Relaxed structures from a DFT study of gaseous Ru(CO)(CNMe); name: carbonyl(methyl isocyanide)ruthenium

They can include metastable forms and fragments. An ion may have rearranged or come apart. Learned potentials proposed many of the starting structures.

The neutral form of Ru(CO)(CNMe) (3 C, 3 H, 1 N, 1 O and 1 Ru atoms, singlet), relaxed in ωB97X-D3(BJ):
9
pbc="F F F"
Ru -2.552 -0.677 0.103
C -2.397 0.713 1.206
O -2.265 1.61 1.921
C -0.741 -0.641 -0.024
N 0.443 -0.676 -0.067
C 1.641 -0.176 -0.673
H 1.408 0.491 -1.505
H 2.242 -1.011 -1.035
H 2.222 0.368 0.074

The cation of Ru(CO)(CNMe) (3 C, 3 H, 1 N, 1 O and 1 Ru atoms, charge +1, doublet), relaxed in ωB97X-D3(BJ):
9
pbc="F F F"
Ru -2.729 -0.313 0.064
C -2.372 0.685 1.572
O -2.123 1.298 2.491
C -0.848 -0.296 -0.295
N 0.282 -0.286 -0.511
C 1.69 -0.275 -0.781
H 1.843 -0.013 -1.828
H 2.094 -1.265 -0.576
H 2.161 0.465 -0.136

The anion of Ru(CO)(CNMe) (3 C, 3 H, 1 N, 1 O and 1 Ru atoms, charge -1, doublet), relaxed in ωB97X-D3(BJ):
9
pbc="F F F"
Ru -2.326 -0.751 0.049
C -2.147 0.81 0.906
O -1.81 1.762 1.51
C -0.583 -1.213 0.018
N 0.652 -1.221 -0.033
C 1.396 -0.07 -0.519
H 0.737 0.773 -0.752
H 1.961 -0.339 -1.42
H 2.12 0.249 0.239
